Relaxed structures from a DFT study of a free-standing (010) film of 4 cation layers cut from polar orthorhombic (Pca21) HfO2; polar axis c, in-plane lattice relaxed, with areas as cut, bare

They can include metastable forms, forms that only their symmetry keeps from distorting, and reference structures, such as a clean host or a free molecule. Many lattices were held, and may come from another functional. Learned potentials proposed many of the starting structures, and made any amorphous part.

A film (8 Hf and 16 O atoms), relaxed in r2SCAN+rVV10 with the lattice free:
24
Lattice="5.1277 -0.0003 0 -0.0003 5.1733 0 0 0 23.2" pbc="T T F"
O 4.582 0.811 7.017
O 2.018 1.751 7.017
Hf 1.094 0.331 8.017
Hf 3.658 2.231 8.017
O 4.987 3.77 8.815
O 2.423 3.965 8.816
O 2.491 1.256 9.44
O 5.055 1.305 9.44
Hf 1.191 2.815 10.253
Hf 3.755 4.921 10.253
O 3.099 3.217 11.19
O 0.535 4.518 11.19
O 3.099 0.631 12.01
O 0.535 1.931 12.01
Hf 1.191 0.228 12.947
Hf 3.755 2.334 12.947
O 2.491 3.843 13.76
O 5.055 3.892 13.76
O 4.988 1.184 14.384
O 2.424 1.378 14.384
Hf 1.094 2.918 15.183
Hf 3.658 4.818 15.183
O 4.582 3.398 16.183
O 2.018 4.338 16.183
